Relaxed structures: Im-3m Na(111) on Pnma Ru2Si(010)

5 cells of Na(111) on 4 of Ru2Si(010), with [1-21] along [100]; the film is strained by +2.7% and −0.2% in the plane and −0.5% along its normal. The learned potential PET-MAD placed the film on the substrate, for up to three pairs of terminations. DFT then relaxed up to 6 Å on each side of the interface, with the rest of the substrate held and the rest of the film rigid, and the same atoms of each slab alone.

The interface (Na50Ru96Si48), relaxed in r2SCAN+rVV10:
194
Lattice="-10.5207 0 0 -5.2604 -14.7669 0 0 0 35.84" pbc="T T F"
Si -14.751 -14.143 6.983
Ru -12.224 -14.147 6.966
Si -9.49 -14.143 6.983
Ru -6.964 -14.147 6.966
Si -12.122 -11.699 6.983
Ru -9.592 -11.696 6.966
Si -6.861 -11.699 6.983
Ru -4.332 -11.696 6.966
Ru -12.224 -6.764 6.966
Si -9.49 -6.759 6.983
Ru -6.964 -6.764 6.966
Si -4.23 -6.759 6.983
Ru -9.592 -4.312 6.966
Si -6.861 -4.316 6.983
Ru -4.332 -4.312 6.966
Si -1.601 -4.316 6.983
Ru -13.074 -9.483 7.069
Ru -7.814 -9.483 7.069
Ru -10.443 -8.971 7.068
Ru -5.182 -8.971 7.068
Ru -7.814 -2.1 7.069
Ru -2.554 -2.1 7.069
Ru -10.443 -1.588 7.068
Ru -5.182 -1.588 7.068
Ru -11.376 -10.558 8.943
Ru -6.116 -10.558 8.943
Si -14.217 -10.43 8.939
Si -8.957 -10.43 8.939
Si -11.588 -8.027 8.939
Si -6.328 -8.027 8.939
Ru -8.748 -7.897 8.946
Ru -3.488 -7.897 8.946
Ru -11.376 -3.175 8.943
Ru -6.116 -3.175 8.943
Si -8.957 -3.046 8.939
Si -3.696 -3.046 8.939
Si -6.327 -0.644 8.939
Si -1.067 -0.644 8.939
Ru -8.748 -0.513 8.946
Ru -3.488 -0.513 8.946
Ru -10.599 -13.177 9.02
Ru -5.338 -13.177 9.02
Ru -13.227 -12.662 9.02
Ru -7.966 -12.662 9.02
Ru -10.599 -5.794 9.02
Ru -5.338 -5.794 9.02
Ru -7.966 -5.279 9.02
Ru -2.706 -5.279 9.02
Ru -12.286 -14.298 10.976
Ru -7.026 -14.298 10.976
Si -14.706 -14.032 10.965
Si -9.446 -14.032 10.965
Si -12.076 -11.808 10.965
Si -6.815 -11.808 10.965
Ru -9.657 -11.544 10.975
Ru -4.396 -11.544 10.975
Ru -13.054 -9.528 10.952
Ru -7.793 -9.528 10.952
Ru -10.423 -8.93 10.951
Ru -5.163 -8.93 10.951
Ru -12.286 -6.914 10.976
Ru -7.026 -6.914 10.976
Si -9.445 -6.649 10.965
Si -4.185 -6.649 10.965
Si -12.076 -4.424 10.965
Si -6.815 -4.424 10.965
Ru -9.657 -4.161 10.975
Ru -4.396 -4.161 10.975
Ru -7.793 -2.144 10.952
Ru -2.533 -2.144 10.952
Ru -10.423 -1.546 10.951
Ru -5.163 -1.546 10.951
Si -11.55 -8.126 12.944
Ru -3.478 -7.871 12.946
Ru -11.364 -3.2 12.948
Si -3.674 -2.952 12.943
Ru -10.585 -13.21 12.985
Ru -5.321 -13.204 12.988
Ru -13.212 -12.634 12.992
Ru -7.951 -12.631 12.991
Ru -11.367 -10.61 12.971
Ru -6.114 -10.596 12.972
Si -14.192 -10.356 12.964
Si -8.919 -10.357 12.97
Si -6.3 -8.11 12.957
Ru -8.747 -7.864 12.956
Ru -10.594 -5.822 12.964
Ru -5.333 -5.826 12.969
Ru -7.962 -5.252 12.975
Ru -2.703 -5.249 12.961
Ru -6.123 -3.211 12.955
Si -8.916 -2.961 12.955
Si -6.306 -0.724 12.959
Si -1.025 -0.711 12.972
Ru -8.749 -0.478 12.973
Ru -3.475 -0.471 12.959
Ru -13.056 -9.497 14.915
Ru -7.794 -9.475 14.926
Ru -10.425 -8.97 14.906
Ru -5.165 -8.961 14.908
Ru -12.267 -6.899 14.934
Si -4.154 -6.713 14.946
Si -12.046 -4.361 14.932
Ru -4.39 -4.17 14.938
Ru -7.798 -2.115 14.924
Ru -2.538 -2.094 14.893
Ru -10.433 -1.589 14.937
Ru -5.168 -1.584 14.903
Ru -12.289 -14.277 14.985
Ru -7.011 -14.268 15.002
Si -14.696 -14.107 15.022
Si -9.409 -14.085 14.989
Si -12.057 -11.747 15.031
Si -6.796 -11.736 15.017
Ru -9.649 -11.567 14.998
Ru -4.381 -11.569 14.996
Ru -7.019 -6.89 14.972
Si -9.425 -6.701 14.967
Si -6.801 -4.367 14.984
Ru -9.638 -4.185 14.961
Ru -10.56 -5.782 16.847
Ru -5.225 -5.809 16.842
Ru -2.645 -5.285 16.794
Ru -10.526 -13.204 16.889
Ru -5.267 -13.171 16.924
Ru -13.154 -12.692 16.939
Ru -7.867 -12.621 16.948
Si -8.857 -10.43 16.931
Si -11.544 -7.958 16.914
Ru -7.869 -5.26 16.911
Si -3.615 -3.101 16.893
Si -6.261 -0.635 16.933
Si -14.131 -10.493 16.969
Ru -11.394 -10.372 17.017
Ru -6.113 -10.337 17.006
Ru -8.837 -7.991 16.996
Ru -3.505 -8.039 16.958
Si -6.29 -7.932 16.969
Ru -11.482 -3.065 16.971
Si -8.957 -3.146 16.963
Ru -6.106 -3.056 16.99
Ru -8.769 -0.731 17.012
Ru -3.532 -0.675 16.987
Si -0.979 -0.602 16.969
Na -9.653 -11.666 19.406
Na -7.651 -14.381 19.498
Na -14.606 -14.191 19.527
Na -2.374 -5.854 19.516
Na -9.408 -5.522 19.486
Na -5.916 -5.379 19.536
Na -7.612 -2.516 19.502
Na -11.164 -14.367 19.647
Na -5.878 -11.667 19.56
Na -12.904 -11.326 19.604
Na -7.682 -8.934 19.551
Na -10.875 -8.573 19.642
Na -4.54 -8.555 19.551
Na -4.198 -2.421 19.587
Na -10.93 -2.398 19.703
Na -7.722 -6.606 22.24
Na -7.967 -12.242 22.27
Na -13.064 -9.127 22.274
Na -2.507 -3.566 22.26
Na -7.909 -0.562 22.325
Na -11.403 -12.268 23.003
Na -6.035 -3.486 22.994
Na -0.846 -0.448 23.017
Na -5.96 -9.476 23.067
Na -11.152 -6.367 23.077
Na -14.78 -12.312 24.299
Na -9.52 -9.359 24.299
Na -4.259 -6.405 24.299
Na -9.52 -3.452 24.299
Na -4.259 -0.499 24.299
Na -7.748 -12.311 25.532
Na -13.009 -9.357 25.532
Na -7.748 -6.404 25.532
Na -2.488 -3.451 25.532
Na -7.748 -0.497 25.532
Na -11.239 -12.308 26.85
Na -5.979 -9.355 26.85
Na -11.239 -6.401 26.85
Na -5.979 -3.448 26.85
Na -0.719 -0.494 26.85
Na -14.725 -12.3 27.819
Na -9.464 -9.347 27.819
Na -4.204 -6.393 27.819
Na -9.464 -3.44 27.819
Na -4.204 -0.487 27.819
Na -7.667 -12.303 28.964
Na -12.928 -9.349 28.964
Na -7.667 -6.396 28.964
Na -2.407 -3.442 28.964
Na -7.667 -0.489 28.964

The strained slab of Im-3m Na(111) alone (Na50), relaxed in r2SCAN+rVV10:
50
Lattice="-10.5207 0 0 -5.2604 -14.7669 0 0 0 24" pbc="T T F"
Na -7.88 -12.317 6.792
Na -13.129 -9.353 6.795
Na -7.874 -6.396 6.795
Na -2.612 -3.451 6.776
Na -7.882 -0.511 6.792
Na -11.362 -12.315 8.02
Na -6.098 -9.357 8.012
Na -11.355 -6.4 8.031
Na -6.091 -3.449 8.029
Na -0.839 -0.498 8.026
Na -14.846 -12.313 8.908
Na -9.584 -9.361 8.906
Na -4.325 -6.406 8.909
Na -9.585 -3.455 8.912
Na -4.324 -0.497 8.907
Na -7.811 -12.312 10.258
Na -13.069 -9.362 10.257
Na -7.809 -6.407 10.256
Na -2.55 -3.452 10.257
Na -7.809 -0.499 10.256
Na -11.29 -12.317 11.539
Na -6.03 -9.363 11.532
Na -11.295 -6.411 11.538
Na -6.032 -3.455 11.542
Na -0.773 -0.503 11.538
Na -14.779 -12.315 12.559
Na -9.518 -9.362 12.559
Na -4.258 -6.408 12.559
Na -9.518 -3.455 12.559
Na -4.258 -0.502 12.559
Na -7.747 -12.314 13.792
Na -13.008 -9.361 13.792
Na -7.747 -6.407 13.792
Na -2.487 -3.454 13.792
Na -7.747 -0.5 13.792
Na -11.238 -12.311 15.11
Na -5.978 -9.358 15.11
Na -11.238 -6.404 15.11
Na -5.978 -3.451 15.11
Na -0.717 -0.497 15.11
Na -14.723 -12.303 16.079
Na -9.463 -9.35 16.079
Na -4.203 -6.396 16.079
Na -9.463 -3.443 16.079
Na -4.203 -0.49 16.079
Na -7.666 -12.306 17.224
Na -12.926 -9.352 17.224
Na -7.666 -6.399 17.224
Na -2.406 -3.445 17.224
Na -7.666 -0.492 17.224
